Relaxed structures: Cmcm ScSi(010) on P6/mmm YGa2(11-20)

2 cells of ScSi(010) on 1 of YGa2(11-20), with [100] along [0001]; the film is strained by +3.1% and −1.6% in the plane and −0.2% along its normal. The learned potential PET-MAD placed the film on the substrate, for up to three pairs of terminations. DFT then relaxed up to 6 Å on each side of the interface, with the rest of the substrate held and the rest of the film rigid, and the same atoms of each slab alone.

The interface (12 Ga, 12 Sc, 12 Si and 6 Y atoms), relaxed in r2SCAN+rVV10:
42
Lattice="4.1106 0 0 0 7.2119 0 0 0 40.32" pbc="T T F"
Ga 2.052 1.263 7.282
Ga 2.055 5.94 7.279
Y 0 3.604 7.577
Ga 2.047 2.369 9.543
Ga 2.053 4.845 9.546
Y 0.001 0 9.554
Ga 2.057 1.209 11.676
Y 0.001 3.605 11.656
Ga 2.055 6.005 11.677
Ga 2.053 2.408 13.752
Ga 2.058 4.819 13.773
Y 4.109 7.21 13.771
Ga 2.057 1.201 15.829
Y 4.108 3.607 15.864
Ga 2.049 5.98 15.89
Ga 2.049 2.373 17.937
Y 4.108 0.088 17.992
Ga 2.06 4.877 18.096
Sc 2.046 2.267 20.645
Sc 2.046 5.803 20.715
Si 4.102 0.409 21.174
Si 4.101 4.018 21.245
Si 4.101 2.21 22.819
Si 4.101 5.829 22.831
Sc 2.046 0.418 23.376
Sc 2.046 4.001 23.395
Sc 4.101 2.208 25.588
Sc 4.101 5.813 25.588
Si 2.046 0.406 26.145
Si 2.046 4.011 26.145
Si 2.045 2.209 27.755
Si 2.045 5.814 27.755
Sc 4.1 0.405 28.314
Sc 4.1 4.011 28.314
Sc 2.046 2.207 30.485
Sc 2.046 5.813 30.485
Si 4.1 0.406 31.064
Si 4.1 4.012 31.064
Si 4.101 2.211 32.674
Si 4.101 5.816 32.674
Sc 2.044 0.407 33.078
Sc 2.044 4.013 33.078

The slab of P6/mmm YGa2(11-20) alone (12 Ga and 6 Y atoms), relaxed in r2SCAN+rVV10:
18
Lattice="4.1106 0 0 0 7.2119 0 0 0 24" pbc="T T F"
Ga 2.052 1.263 6.557
Ga 2.055 5.94 6.554
Y 0 3.604 6.852
Y 0.001 0 8.828
Ga 2.047 2.369 8.818
Ga 2.053 4.845 8.82
Y 0.001 3.605 10.931
Ga 2.057 1.209 10.951
Ga 2.055 6.005 10.952
Ga 2.056 2.396 13.035
Ga 2.057 4.817 13.035
Y 0.001 0 13.055
Y 0.002 3.606 15.129
Ga 2.057 1.232 15.156
Ga 2.054 5.98 15.157
Y 0.003 0.001 17.139
Ga 2.053 2.352 17.404
Ga 2.06 4.861 17.405

The strained slab of Cmcm ScSi(010) alone (12 Sc and 12 Si atoms), relaxed in r2SCAN+rVV10:
24
Lattice="4.1106 0 0 0 7.2119 0 0 0 25.6" pbc="T T F"
Sc 2.036 2.187 6.64
Sc 2.036 5.793 6.64
Si 4.091 0.384 7.001
Si 4.091 3.99 7.001
Si 4.091 2.187 8.668
Si 4.091 5.793 8.668
Sc 2.036 0.384 9.222
Sc 2.036 3.99 9.222
Sc 4.091 2.186 11.437
Sc 4.091 5.792 11.437
Si 2.036 0.384 11.995
Si 2.036 3.99 11.995
Si 2.035 2.187 13.605
Si 2.035 5.793 13.605
Sc 4.09 0.383 14.163
Sc 4.09 3.989 14.163
Sc 2.036 2.186 16.335
Sc 2.036 5.792 16.335
Si 4.09 0.384 16.914
Si 4.09 3.99 16.914
Si 4.091 2.189 18.523
Si 4.091 5.795 18.523
Sc 2.034 0.386 18.928
Sc 2.034 3.992 18.928
